Relaxed structures from a DFT study of gaseous TeO2; name: tellurium dioxide

They can include metastable forms and fragments. An ion may have rearranged or come apart. Learned potentials proposed many of the starting structures.

The neutral form of TeO2 (2 O and 1 Te atoms, singlet), relaxed in ωB97X-D3(BJ):
3
pbc="F F F"
Te 0.283 0.566 0.238
O -1.362 0.022 0.606
O 1.079 -0.588 -0.845

The cation of TeO2 (2 O and 1 Te atoms, charge +1, doublet), relaxed in ωB97X-D3(BJ):
3
pbc="F F F"
Te 0.316 0.637 0.298
O -1.298 0.055 0.585
O 0.982 -0.692 -0.883

The anion of TeO2 (2 O and 1 Te atoms, charge -1, doublet), relaxed in ωB97X-D3(BJ):
3
pbc="F F F"
Te 0.304 0.579 0.267
O -1.407 0.026 0.61
O 1.103 -0.606 -0.877
